Relaxed structures from a DFT study of an adlayer of MoCp on Mo(321)

They can include metastable forms and reference structures, such as a clean host or a free molecule. Learned potentials proposed many of the starting structures, and made any amorphous part.

A slab (C35H35Mo106), relaxed in rev-vdW-DF2 with the first 45 atoms held:
176
Lattice="13.6343 0 0 -5.9991 12.2436 0 0 0 27.5" pbc="T T F"
Mo 0 0 6
Mo 2.363 1.36 6
Mo 4.727 2.721 6
Mo 7.09 4.081 6
Mo 9.453 5.442 6
Mo -1.818 6.802 6
Mo 0.545 8.162 6
Mo 2.909 9.523 6
Mo 5.272 10.883 6
Mo 9.271 0.291 6.841
Mo 11.635 1.652 6.841
Mo 0.364 3.012 6.841
Mo 2.727 4.373 6.841
Mo 5.09 5.733 6.841
Mo 7.453 7.093 6.841
Mo -3.818 8.454 6.841
Mo -1.454 9.814 6.841
Mo 0.909 11.175 6.841
Mo 4.908 0.583 7.683
Mo 7.272 1.943 7.683
Mo 9.635 3.304 7.683
Mo -1.636 4.664 7.683
Mo 0.727 6.025 7.683
Mo 3.09 7.385 7.683
Mo 5.454 8.745 7.683
Mo 7.817 10.106 7.683
Mo -3.454 11.466 7.683
Mo 0.545 0.875 8.525
Mo 2.909 2.235 8.525
Mo 5.272 3.595 8.525
Mo 7.635 4.956 8.525
Mo 9.998 6.316 8.525
Mo -1.272 7.677 8.525
Mo 1.091 9.037 8.525
Mo 3.454 10.397 8.525
Mo 5.817 11.758 8.525
Mo 9.817 1.166 9.366
Mo 12.18 2.526 9.366
Mo 0.909 3.887 9.366
Mo 3.272 5.247 9.366
Mo 5.636 6.608 9.366
Mo 7.999 7.968 9.366
Mo -3.272 9.328 9.366
Mo -0.909 10.689 9.366
Mo 1.454 12.049 9.366
Mo 3.084 0.103 10.184
Mo 5.448 1.45 10.2
Mo 7.814 2.82 10.199
Mo 10.179 4.188 10.21
Mo -1.094 5.552 10.211
Mo 1.262 6.916 10.213
Mo 3.634 8.273 10.205
Mo 5.998 9.632 10.196
Mo -5.263 10.993 10.205
Mo 5.84 4.494 11.029
Mo 12.371 0.428 11.062
Mo 1.115 1.786 11.071
Mo 3.473 3.135 11.07
Mo 8.194 5.861 11.065
Mo -3.07 7.224 11.084
Mo -0.709 8.586 11.084
Mo 1.65 9.948 11.087
Mo 4.015 11.307 11.055
Mo 8.002 0.687 11.903
Mo 10.343 2.043 11.922
Mo -0.905 3.434 11.906
Mo 1.483 4.786 11.865
Mo 3.844 6.16 11.873
Mo 6.21 7.516 11.877
Mo 8.57 8.877 11.909
Mo -2.707 10.23 11.926
Mo -0.372 11.584 11.863
Mo 3.627 0.951 12.72
Mo 8.376 3.711 12.723
Mo 4.175 9.124 12.744
Mo 6.519 10.482 12.665
Mo -4.735 11.896 12.736
Mo 6.013 2.356 12.751
Mo 10.74 5.034 12.768
Mo -0.563 6.428 12.785
Mo 1.841 7.802 12.764
Mo 12.924 1.291 13.489
Mo 4.022 3.972 13.541
Mo 6.324 5.374 13.538
Mo 2.18 10.835 13.473
Mo 1.681 2.635 13.611
Mo 8.739 6.682 13.585
Mo -2.53 8.042 13.636
Mo -0.209 9.429 13.575
Mo 4.599 12.135 13.564
Mo 2.046 5.702 14.238
Mo 4.462 6.981 14.236
Mo 6.159 0.195 14.346
Mo -0.336 4.365 14.279
Mo -4.544 9.682 14.309
Mo -2.211 11.118 14.272
Mo 10.917 3.041 14.409
Mo 6.748 8.399 14.368
Mo 8.557 1.581 14.454
Mo 7.041 11.33 14.987
Mo 6.537 3.168 15.087
Mo 8.868 4.631 15.14
Mo 4.092 1.835 15.211
Mo 0.219 7.257 15.174
H 0.891 1.953 15.398
H 4.054 11.432 15.575
H 2.833 8.642 15.743
C 1.923 1.869 15.887
H -1.039 5.031 15.992
Mo 6.893 6.265 16.012
Mo 9.282 7.569 15.958
C 5.06 11.395 16.041
H -3.928 11.871 15.958
H 2.174 11.024 16.221
C 1.79 12.048 16.197
C 2.47 0.594 16.307
C -1.515 3.988 16.253
H 2.743 5.962 16.337
C 2.064 8.133 16.329
H 5.302 9.165 16.29
H 10.262 5.188 16.441
C 8.66 0.941 16.504
H 11.544 1.297 16.547
C 1.943 6.707 16.533
H -1.805 9.137 16.531
C 5.699 10.172 16.453
C 6.418 0.126 16.558
C 11.793 0.245 16.619
C 10.668 4.113 16.582
C 2.512 2.873 16.732
H 2.253 3.926 16.713
H 4.354 4.691 16.73
C 7.77 2.064 16.787
C 6.395 1.571 16.884
H 9.612 0.845 17.019
C 0.995 8.752 17.021
H 4.153 7.407 17.078
C -2.581 8.633 17.103
H 0.784 9.814 17.067
H -0.222 11.649 17.067
H -1.834 6.517 17.222
C 6.831 10.53 17.246
C 5.045 5.343 17.255
C 6.897 11.945 17.326
C 3.387 0.843 17.365
H 8.132 2.874 17.415
C -0.91 3.326 17.385
C 0.821 6.483 17.399
C 4.977 6.764 17.362
H 0.141 3.059 17.471
C -2.588 7.254 17.462
C 3.419 2.243 17.608
C -3.764 9.224 17.619
H -4.029 10.276 17.558
H 5.771 1.926 17.7
C 0.271 7.746 17.703
H 7.525 9.832 17.686
H 0.037 0.28 17.826
H 0.491 5.521 17.789
H 3.96 0.091 17.903
C 10.51 3.552 17.895
C 6.221 4.915 17.931
H 6.53 3.889 18.096
C 6.105 7.203 18.105
C 9.881 7.002 18.224
H 4.027 2.757 18.349
C 11.744 3.067 18.348
C 9.148 8.211 18.317
H -0.563 7.929 18.367
H 6.279 8.229 18.404
H 9.588 3.529 18.474
C 6.868 6.06 18.46
H 9.64 6.039 18.661
H 8.241 8.356 18.892
H 7.744 6.046 19.095
H 11.909 2.552 19.294

A slab (C35H35Mo106), relaxed in rev-vdW-DF2 with the first 45 atoms held:
176
Lattice="13.6343 0 0 -5.9991 12.2436 0 0 0 27.5" pbc="T T F"
Mo 0 0 6
Mo 2.363 1.36 6
Mo 4.727 2.721 6
Mo 7.09 4.081 6
Mo 9.453 5.442 6
Mo -1.818 6.802 6
Mo 0.545 8.162 6
Mo 2.909 9.523 6
Mo 5.272 10.883 6
Mo 9.271 0.291 6.841
Mo 11.635 1.652 6.841
Mo 0.364 3.012 6.841
Mo 2.727 4.373 6.841
Mo 5.09 5.733 6.841
Mo 7.453 7.093 6.841
Mo -3.818 8.454 6.841
Mo -1.454 9.814 6.841
Mo 0.909 11.175 6.841
Mo 4.908 0.583 7.683
Mo 7.272 1.943 7.683
Mo 9.635 3.304 7.683
Mo -1.636 4.664 7.683
Mo 0.727 6.025 7.683
Mo 3.09 7.385 7.683
Mo 5.454 8.745 7.683
Mo 7.817 10.106 7.683
Mo -3.454 11.466 7.683
Mo 0.545 0.875 8.525
Mo 2.909 2.235 8.525
Mo 5.272 3.595 8.525
Mo 7.635 4.956 8.525
Mo 9.998 6.316 8.525
Mo -1.272 7.677 8.525
Mo 1.091 9.037 8.525
Mo 3.454 10.397 8.525
Mo 5.817 11.758 8.525
Mo 9.817 1.166 9.366
Mo 12.18 2.526 9.366
Mo 0.909 3.887 9.366
Mo 3.272 5.247 9.366
Mo 5.636 6.608 9.366
Mo 7.999 7.968 9.366
Mo -3.272 9.328 9.366
Mo -0.909 10.689 9.366
Mo 1.454 12.049 9.366
Mo 3.075 0.105 10.194
Mo 5.45 1.445 10.199
Mo 7.813 2.816 10.193
Mo 10.172 4.178 10.216
Mo -1.101 5.551 10.208
Mo 1.261 6.919 10.208
Mo 3.639 8.276 10.216
Mo 6.003 9.634 10.202
Mo -5.259 10.987 10.219
Mo 5.835 4.482 11.024
Mo 12.384 0.428 11.074
Mo 1.098 1.784 11.069
Mo 3.462 3.123 11.069
Mo 8.207 5.858 11.064
Mo -3.074 7.212 11.055
Mo -0.709 8.588 11.069
Mo 1.655 9.95 11.081
Mo 4.022 11.304 11.067
Mo 7.998 0.68 11.907
Mo 10.351 2.041 11.924
Mo -0.913 3.446 11.903
Mo 1.481 4.782 11.855
Mo 3.833 6.157 11.855
Mo 6.218 7.524 11.891
Mo 8.581 8.868 11.902
Mo -2.702 10.22 11.93
Mo -0.379 11.577 11.872
Mo 3.615 0.969 12.71
Mo 5.999 2.33 12.747
Mo 8.365 3.691 12.746
Mo 4.18 9.137 12.744
Mo 6.537 10.472 12.696
Mo 10.739 5.05 12.778
Mo -0.542 6.434 12.757
Mo 1.836 7.796 12.773
Mo -4.706 11.856 12.784
Mo 12.922 1.286 13.506
Mo 4.007 3.999 13.543
Mo 6.309 5.334 13.457
Mo 2.184 10.822 13.475
Mo 1.644 2.648 13.586
Mo 8.7 6.668 13.602
Mo -2.527 8.005 13.563
Mo -0.176 9.439 13.594
Mo 4.606 12.138 13.579
Mo 2.044 5.7 14.239
Mo 4.444 6.948 14.233
Mo -0.331 4.399 14.278
Mo 6.75 8.324 14.321
Mo 6.162 0.208 14.372
Mo 8.572 1.562 14.441
Mo 10.929 3.066 14.405
Mo -4.46 9.707 14.361
Mo -2.115 11.127 14.361
Mo 7.041 11.31 15.023
Mo 6.47 3.17 15.133
Mo 8.779 4.567 15.114
Mo 4.016 1.905 15.165
Mo 0.148 7.371 15.294
H 0.855 2.152 15.438
H 4.049 11.47 15.57
C 1.881 2.074 15.933
Mo 6.582 5.947 15.914
Mo -2.037 8.933 15.869
H 2.643 8.976 15.855
H -0.976 5.138 15.959
C 5.056 11.474 16.046
H -3.998 12.096 16.133
C -1.566 4.125 16.211
H 10.368 5.511 16.211
H 3.018 6.305 16.177
H 2.097 11.06 16.332
C 1.76 12.098 16.303
C 2.397 0.825 16.433
H 11.517 1.415 16.398
C 2.087 6.873 16.436
C 1.963 8.315 16.39
H 8.6 9.697 16.376
C 11.778 0.372 16.545
C 8.666 0.976 16.537
H 2.351 4.185 16.528
C 10.656 4.475 16.528
H 9.252 7.103 16.511
H 5.301 9.281 16.464
C 6.416 0.251 16.641
C 2.554 3.126 16.643
C 5.675 10.295 16.589
C -4.075 9.283 16.8
C 7.826 2.116 16.86
H 9.646 0.867 16.991
C 6.452 1.687 16.983
C -3.805 7.89 16.987
H -0.311 11.791 17.045
C 0.863 8.678 17.216
C 1.067 6.379 17.32
C 6.85 12.142 17.335
C 3.386 1.129 17.412
H 8.24 2.953 17.415
C -1.078 3.415 17.364
H 0.544 9.692 17.444
C 6.775 10.727 17.392
C 3.485 2.538 17.525
H -0.073 3.005 17.466
H 0.894 5.344 17.605
H 4.609 7.771 17.563
C 5.394 7.03 17.696
C -3.187 10.018 17.658
H -0.032 0.514 17.822
H 5.818 2.092 17.765
H 4.219 5.138 17.771
C 5.181 5.635 17.843
C 0.333 7.482 17.789
H 7.282 8.24 17.846
H -3.206 11.083 17.837
C 10.411 4.01 17.867
C 6.789 7.279 17.851
C -2.737 7.767 17.904
H 3.99 0.419 17.97
H 7.425 10.111 18.002
C 6.433 5.015 18.105
C 7.433 6.031 18.116
H 4.149 3.076 18.195
H -2.319 6.82 18.233
C 11.544 3.334 18.331
H 6.591 3.965 18.331
C -2.354 9.078 18.314
H 9.495 4.144 18.439
H 8.481 5.91 18.37
H -0.455 7.421 18.524
H -1.559 9.329 19.014
H 11.624 2.821 19.289

A slab (C35H35Mo106), relaxed in rev-vdW-DF2 with the first 45 atoms held:
176
Lattice="13.6343 0 0 -5.9991 12.2436 0 0 0 27.5" pbc="T T F"
Mo 0 0 6
Mo 2.363 1.36 6
Mo 4.727 2.721 6
Mo 7.09 4.081 6
Mo 9.453 5.442 6
Mo -1.818 6.802 6
Mo 0.545 8.162 6
Mo 2.909 9.523 6
Mo 5.272 10.883 6
Mo 9.271 0.291 6.841
Mo 11.635 1.652 6.841
Mo 0.364 3.012 6.841
Mo 2.727 4.373 6.841
Mo 5.09 5.733 6.841
Mo 7.453 7.093 6.841
Mo -3.818 8.454 6.841
Mo -1.454 9.814 6.841
Mo 0.909 11.175 6.841
Mo 4.908 0.583 7.683
Mo 7.272 1.943 7.683
Mo 9.635 3.304 7.683
Mo -1.636 4.664 7.683
Mo 0.727 6.025 7.683
Mo 3.09 7.385 7.683
Mo 5.454 8.745 7.683
Mo 7.817 10.106 7.683
Mo -3.454 11.466 7.683
Mo 0.545 0.875 8.525
Mo 2.909 2.235 8.525
Mo 5.272 3.595 8.525
Mo 7.635 4.956 8.525
Mo 9.998 6.316 8.525
Mo -1.272 7.677 8.525
Mo 1.091 9.037 8.525
Mo 3.454 10.397 8.525
Mo 5.817 11.758 8.525
Mo 9.817 1.166 9.366
Mo 12.18 2.526 9.366
Mo 0.909 3.887 9.366
Mo 3.272 5.247 9.366
Mo 5.636 6.608 9.366
Mo 7.999 7.968 9.366
Mo -3.272 9.328 9.366
Mo -0.909 10.689 9.366
Mo 1.454 12.049 9.366
Mo 3.075 0.104 10.194
Mo 5.45 1.444 10.199
Mo 7.813 2.815 10.193
Mo 10.171 4.177 10.216
Mo -1.101 5.55 10.208
Mo 1.261 6.919 10.208
Mo 3.638 8.275 10.216
Mo 6.002 9.634 10.202
Mo -5.259 10.987 10.219
Mo 5.834 4.481 11.023
Mo 12.384 0.428 11.074
Mo 1.098 1.784 11.069
Mo 3.461 3.123 11.069
Mo 8.206 5.857 11.063
Mo -3.075 7.211 11.055
Mo -0.71 8.587 11.07
Mo 1.654 9.949 11.081
Mo 4.021 11.304 11.067
Mo 7.998 0.68 11.907
Mo 10.35 2.04 11.924
Mo -0.914 3.445 11.903
Mo 1.48 4.781 11.855
Mo 3.832 6.157 11.854
Mo 6.216 7.523 11.89
Mo 8.58 8.868 11.902
Mo -2.702 10.22 11.93
Mo -0.38 11.577 11.872
Mo 3.614 0.969 12.71
Mo 5.998 2.33 12.747
Mo 8.363 3.691 12.746
Mo 4.178 9.137 12.744
Mo 6.536 10.472 12.695
Mo 10.738 5.05 12.777
Mo -0.543 6.433 12.756
Mo 1.834 7.795 12.774
Mo -4.707 11.855 12.784
Mo 12.921 1.284 13.506
Mo 4.005 3.997 13.544
Mo 6.308 5.333 13.455
Mo 2.182 10.822 13.475
Mo 1.643 2.646 13.587
Mo 8.698 6.667 13.601
Mo -2.528 8.004 13.562
Mo -0.178 9.437 13.596
Mo 4.604 12.136 13.58
Mo 2.042 5.699 14.238
Mo 4.441 6.947 14.232
Mo -0.332 4.396 14.278
Mo 6.747 8.324 14.321
Mo 6.16 0.205 14.371
Mo 8.571 1.563 14.443
Mo 10.928 3.065 14.404
Mo -4.463 9.706 14.36
Mo -2.116 11.125 14.362
Mo 7.038 11.308 15.023
Mo 6.467 3.168 15.133
Mo 8.777 4.567 15.112
Mo 4.014 1.901 15.165
Mo 0.143 7.366 15.293
H 0.853 2.144 15.439
H 4.044 11.466 15.566
C 1.879 2.065 15.934
Mo 6.577 5.946 15.911
Mo -2.042 8.928 15.87
H 2.631 8.972 15.868
H -0.975 5.133 15.96
C 5.052 11.47 16.042
H -3.997 12.087 16.131
C -1.572 4.123 16.209
H 10.37 5.52 16.198
H 3.011 6.3 16.178
H 2.09 11.053 16.334
C 1.755 12.092 16.304
C 2.397 0.816 16.432
H 11.51 1.412 16.397
C 2.079 6.865 16.438
C 1.951 8.308 16.398
H 8.601 9.71 16.378
C 11.772 0.369 16.544
C 8.664 0.969 16.534
H 2.347 4.176 16.533
C 10.653 4.485 16.522
H 9.234 7.109 16.507
H 5.297 9.277 16.461
C 6.413 0.247 16.64
C 2.55 3.117 16.647
C 5.671 10.291 16.586
C 7.825 2.113 16.849
C -4.079 9.287 16.802
H 9.641 0.859 16.994
C 6.449 1.685 16.975
C -3.818 7.891 16.984
H -0.315 11.79 17.045
C 0.848 8.664 17.223
C 1.058 6.366 17.318
C 6.843 12.139 17.335
C 3.385 1.12 17.412
H 8.241 2.947 17.409
C -1.093 3.411 17.365
C 6.769 10.724 17.391
C 3.482 2.528 17.528
H -0.092 2.993 17.47
H 4.584 7.756 17.549
H 0.528 9.677 17.455
H 0.887 5.329 17.598
C 5.373 7.022 17.686
C -3.185 10.012 17.663
H -0.04 0.511 17.824
H 5.821 2.089 17.764
H 4.212 5.121 17.758
C 5.17 5.625 17.834
C 6.766 7.28 17.847
C 0.32 7.465 17.789
H 7.252 8.245 17.842
H -3.198 11.077 17.846
C 10.399 4.025 17.86
C -2.75 7.758 17.9
H 3.99 0.41 17.968
H 7.42 10.108 18.001
C 6.425 5.014 18.102
C 7.418 6.038 18.117
H 4.146 3.065 18.199
H -2.337 6.807 18.224
C 11.525 3.34 18.328
H 6.59 3.966 18.33
C -2.359 9.065 18.315
H 9.483 4.168 18.429
H 8.465 5.926 18.376
H -0.471 7.398 18.521
H -1.563 9.308 19.017
H 11.599 2.827 19.288

A slab (C40H40Mo107), relaxed in rev-vdW-DF2 with the first 45 atoms held:
187
Lattice="13.6343 0 0 -5.9991 12.2436 0 0 0 27.5" pbc="T T F"
Mo 0 0 6
Mo 2.363 1.36 6
Mo 4.727 2.721 6
Mo 7.09 4.081 6
Mo 9.453 5.442 6
Mo -1.818 6.802 6
Mo 0.545 8.162 6
Mo 2.909 9.523 6
Mo 5.272 10.883 6
Mo 9.271 0.291 6.841
Mo 11.635 1.652 6.841
Mo 0.364 3.012 6.841
Mo 2.727 4.373 6.841
Mo 5.09 5.733 6.841
Mo 7.453 7.093 6.841
Mo -3.818 8.454 6.841
Mo -1.454 9.814 6.841
Mo 0.909 11.175 6.841
Mo 4.908 0.583 7.683
Mo 7.272 1.943 7.683
Mo 9.635 3.304 7.683
Mo -1.636 4.664 7.683
Mo 0.727 6.025 7.683
Mo 3.09 7.385 7.683
Mo 5.454 8.745 7.683
Mo 7.817 10.106 7.683
Mo -3.454 11.466 7.683
Mo 0.545 0.875 8.525
Mo 2.909 2.235 8.525
Mo 5.272 3.595 8.525
Mo 7.635 4.956 8.525
Mo 9.998 6.316 8.525
Mo -1.272 7.677 8.525
Mo 1.091 9.037 8.525
Mo 3.454 10.397 8.525
Mo 5.817 11.758 8.525
Mo 9.817 1.166 9.366
Mo 12.18 2.526 9.366
Mo 0.909 3.887 9.366
Mo 3.272 5.247 9.366
Mo 5.636 6.608 9.366
Mo 7.999 7.968 9.366
Mo -3.272 9.328 9.366
Mo -0.909 10.689 9.366
Mo 1.454 12.049 9.366
Mo 3.094 0.111 10.208
Mo 5.458 1.465 10.216
Mo 7.82 2.832 10.23
Mo 10.175 4.188 10.228
Mo -1.096 5.544 10.193
Mo 1.264 6.905 10.222
Mo 3.613 8.262 10.188
Mo 5.994 9.625 10.192
Mo -5.278 10.992 10.201
Mo 5.837 4.515 11.049
Mo 4.018 11.31 11.033
Mo 12.384 0.417 11.057
Mo 1.113 1.767 11.051
Mo 3.467 3.138 11.088
Mo 8.178 5.856 11.075
Mo -3.052 7.209 11.065
Mo -0.723 8.582 11.074
Mo 1.646 9.951 11.057
Mo 8.021 0.707 11.915
Mo 10.396 2.072 11.909
Mo -0.87 3.416 11.893
Mo 1.44 4.777 11.862
Mo 3.821 6.138 11.885
Mo 6.177 7.541 11.885
Mo 8.565 8.853 11.859
Mo -2.732 10.216 11.877
Mo -0.366 11.592 11.883
Mo 10.726 5.062 12.719
Mo -0.553 6.375 12.745
Mo 4.133 9.135 12.674
Mo 6.544 10.512 12.749
Mo -4.711 11.871 12.733
Mo 3.689 0.971 12.831
Mo 5.991 2.349 12.757
Mo 8.371 3.701 12.842
Mo 1.761 7.801 12.766
Mo 8.715 6.734 13.411
Mo 4.091 4.008 13.529
Mo -0.185 9.39 13.491
Mo 2.215 10.746 13.525
Mo 4.52 12.123 13.536
Mo 12.901 1.243 13.622
Mo 1.657 2.625 13.562
Mo 6.362 5.369 13.617
Mo -2.505 8.048 13.603
Mo 4.309 7.116 14.248
Mo 6.308 0.204 14.312
Mo 10.961 2.84 14.277
Mo -0.416 4.332 14.345
Mo 6.727 8.447 14.267
Mo -4.568 9.77 14.278
Mo -2.179 11.072 14.332
Mo 8.559 1.573 14.374
Mo 2.001 5.672 14.377
Mo 1.809 0.485 15.161
H 2.514 3.455 15.187
Mo 4.663 10.058 15.226
Mo 6.377 3.107 15.251
Mo 7.074 11.404 15.26
Mo -0.449 6.872 15.443
H 10.016 7.222 15.41
H 6.516 6.221 15.481
C 1.824 2.694 15.787
H 3.087 7.14 15.815
Mo 10.96 0.754 15.929
H 1.731 9.333 15.884
C 6.473 5.206 16.019
C -2.686 7.05 15.997
Mo 4.487 0.679 16.144
H 11.063 4.809 16.074
C 3.646 8.194 16.056
H -3.941 9.606 16.149
H -0.266 3.179 16.156
H -0.696 9.926 16.245
H 1.313 11.713 16.208
C 2.751 9.303 16.276
H 8.657 4.894 16.36
C -2.148 5.768 16.382
H 4.281 4.913 16.451
H 3.769 2.355 16.646
C 0.765 3.396 16.578
C 7.638 4.602 16.601
C 8.652 9.733 16.587
C 2.671 1.893 16.68
C 5.314 4.64 16.658
Mo 1.356 5.551 16.696
C -2.084 8.039 16.827
H -2.332 9.087 16.801
C -0.714 10.868 16.801
C 0.359 11.827 16.77
C 4.815 8.414 16.884
H 9.466 3.249 16.97
H 5.649 7.731 17.036
H 8.19 7.628 17.225
C 3.369 10.183 17.202
H -4.473 11.824 17.248
C -5.214 11.005 17.271
C 10.069 2.443 17.359
H -1.557 3.36 17.356
C -1.182 6.009 17.434
C 8.145 8.697 17.437
C 11.471 2.486 17.528
C 5.776 3.678 17.587
C 7.194 3.662 17.564
C 4.64 9.643 17.56
H 2.916 11.076 17.609
C -1.157 7.431 17.681
C 6.101 0.544 17.808
C 9.609 1.18 17.829
H 3.898 6.512 17.79
C -1.643 11.279 17.811
H 8.58 0.846 17.862
C 0.898 2.77 17.916
C 1.973 1.941 17.982
C 11.897 1.246 18.082
H 6.732 1.376 18.075
H -0.78 5.251 18.107
H -2.575 10.785 18.077
H 7.827 3.073 18.218
C 2.957 6.24 18.244
H 5.374 10.068 18.23
C 10.74 0.456 18.296
H 12.914 0.977 18.337
H 5.156 3.087 18.254
C 4.874 0.207 18.428
H -0.55 7.951 18.411
H 1.874 8.2 18.407
C 7.773 10.69 18.504
C 7.612 9.294 18.588
H 0.212 2.954 18.74
C 1.922 7.143 18.654
H 3.293 4.091 18.755
C 2.685 4.984 18.849
H 4.719 11.739 18.791
H 2.289 1.405 18.879
H 4.398 0.765 19.232
H 7.502 11.4 19.285
H 7.133 8.763 19.411
C 1.103 6.459 19.59
C 1.555 5.137 19.692
H 0.237 6.867 20.107
H 1.107 4.358 20.306

A slab (C40H40Mo107), relaxed in rev-vdW-DF2 with the first 45 atoms held:
187
Lattice="13.6343 0 0 -5.9991 12.2436 0 0 0 27.5" pbc="T T F"
Mo 0 0 6
Mo 2.363 1.36 6
Mo 4.727 2.721 6
Mo 7.09 4.081 6
Mo 9.453 5.442 6
Mo -1.818 6.802 6
Mo 0.545 8.162 6
Mo 2.909 9.523 6
Mo 5.272 10.883 6
Mo 9.271 0.291 6.841
Mo 11.635 1.652 6.841
Mo 0.364 3.012 6.841
Mo 2.727 4.373 6.841
Mo 5.09 5.733 6.841
Mo 7.453 7.093 6.841
Mo -3.818 8.454 6.841
Mo -1.454 9.814 6.841
Mo 0.909 11.175 6.841
Mo 4.908 0.583 7.683
Mo 7.272 1.943 7.683
Mo 9.635 3.304 7.683
Mo -1.636 4.664 7.683
Mo 0.727 6.025 7.683
Mo 3.09 7.385 7.683
Mo 5.454 8.745 7.683
Mo 7.817 10.106 7.683
Mo -3.454 11.466 7.683
Mo 0.545 0.875 8.525
Mo 2.909 2.235 8.525
Mo 5.272 3.595 8.525
Mo 7.635 4.956 8.525
Mo 9.998 6.316 8.525
Mo -1.272 7.677 8.525
Mo 1.091 9.037 8.525
Mo 3.454 10.397 8.525
Mo 5.817 11.758 8.525
Mo 9.817 1.166 9.366
Mo 12.18 2.526 9.366
Mo 0.909 3.887 9.366
Mo 3.272 5.247 9.366
Mo 5.636 6.608 9.366
Mo 7.999 7.968 9.366
Mo -3.272 9.328 9.366
Mo -0.909 10.689 9.366
Mo 1.454 12.049 9.366
Mo 3.094 0.111 10.208
Mo 5.458 1.465 10.216
Mo 7.82 2.832 10.23
Mo 10.175 4.188 10.228
Mo -1.096 5.544 10.193
Mo 1.265 6.905 10.222
Mo 3.614 8.262 10.188
Mo 5.994 9.625 10.193
Mo -5.278 10.991 10.202
Mo 1.113 1.768 11.05
Mo 5.837 4.515 11.05
Mo 4.019 11.309 11.033
Mo 12.384 0.417 11.057
Mo 3.467 3.138 11.088
Mo 8.178 5.856 11.076
Mo -3.053 7.21 11.065
Mo -0.723 8.582 11.074
Mo 1.647 9.951 11.057
Mo 8.021 0.707 11.915
Mo 10.395 2.072 11.909
Mo -0.871 3.416 11.892
Mo 1.44 4.777 11.86
Mo 3.821 6.138 11.885
Mo 6.178 7.541 11.886
Mo 8.566 8.854 11.862
Mo -2.732 10.216 11.878
Mo -0.365 11.592 11.882
Mo 10.726 5.062 12.718
Mo -0.554 6.376 12.744
Mo 4.135 9.134 12.674
Mo -4.711 11.87 12.732
Mo 3.689 0.972 12.828
Mo 5.991 2.348 12.757
Mo 8.371 3.701 12.841
Mo 1.762 7.801 12.765
Mo 6.545 10.513 12.752
Mo 8.716 6.735 13.412
Mo 4.091 4.008 13.528
Mo -0.185 9.39 13.489
Mo 2.217 10.744 13.526
Mo 4.521 12.124 13.537
Mo 12.899 1.246 13.62
Mo 1.654 2.628 13.558
Mo 6.363 5.369 13.617
Mo -2.506 8.05 13.604
Mo 4.309 7.115 14.248
Mo 6.309 0.203 14.309
Mo 10.96 2.839 14.278
Mo -0.419 4.334 14.344
Mo 6.729 8.447 14.271
Mo -4.566 9.774 14.287
Mo -2.181 11.073 14.334
Mo 8.56 1.571 14.374
Mo 2 5.671 14.375
Mo 1.811 0.497 15.15
H 2.512 3.466 15.186
Mo 4.66 10.057 15.226
Mo 6.38 3.104 15.25
Mo 7.073 11.402 15.258
Mo -0.451 6.872 15.443
H 10.015 7.207 15.414
H 6.525 6.217 15.484
C 1.823 2.702 15.783
H 3.075 7.137 15.807
Mo 10.966 0.75 15.932
H 1.723 9.335 15.87
C 6.48 5.203 16.02
C -2.687 7.038 16.002
C 3.636 8.193 16.049
Mo 4.484 0.686 16.137
H 11.074 4.796 16.076
H -0.269 3.183 16.153
H -3.943 9.648 16.17
H -0.732 9.929 16.229
H 1.298 11.694 16.203
C 2.742 9.304 16.265
H 8.664 4.883 16.356
C -2.14 5.758 16.382
H 4.289 4.914 16.455
H 3.767 2.361 16.645
C 0.762 3.399 16.576
C 7.645 4.593 16.599
C 8.639 9.726 16.595
C 2.67 1.897 16.673
C 5.321 4.638 16.66
Mo 1.355 5.552 16.696
C -2.092 8.028 16.834
H -2.348 9.074 16.814
C -0.742 10.87 16.789
C 0.343 11.816 16.763
C 4.8 8.409 16.883
H 9.487 3.253 16.981
H 5.633 7.725 17.037
H 8.224 7.587 17.152
C 3.356 10.181 17.197
C -5.268 10.96 17.328
H -4.604 11.838 17.306
C 10.081 2.439 17.367
H -1.54 3.341 17.379
C -1.173 6.003 17.433
C 8.147 8.645 17.403
C 11.483 2.47 17.545
C 5.782 3.672 17.587
C 7.2 3.652 17.56
C 4.624 9.636 17.561
H 2.903 11.074 17.603
C -1.158 7.425 17.684
C 6.094 0.532 17.805
C 9.609 1.177 17.827
H 3.898 6.508 17.789
C -1.667 11.287 17.8
H 8.578 0.849 17.851
C 0.894 2.764 17.911
C 1.967 1.933 17.973
C 11.897 1.223 18.096
H 6.733 1.357 18.076
H -0.77 5.245 18.105
H -2.607 10.804 18.061
H 7.833 3.06 18.212
C 2.957 6.236 18.244
H 5.355 10.058 18.236
C 10.732 0.442 18.297
H 5.162 3.082 18.254
C 4.863 0.207 18.422
H 12.909 0.945 18.358
H -0.553 7.946 18.415
H 1.878 8.198 18.414
C 7.716 10.587 18.536
C 7.588 9.183 18.567
H 0.207 2.942 18.735
H 3.289 4.084 18.747
C 1.924 7.14 18.658
C 2.682 4.978 18.843
H 4.7 11.723 18.788
H 2.282 1.392 18.867
H 4.392 0.767 19.227
H 7.416 11.264 19.335
H 7.111 8.61 19.363
C 1.105 6.455 19.592
C 1.553 5.131 19.689
H 0.24 6.863 20.111
H 1.104 4.351 20.3
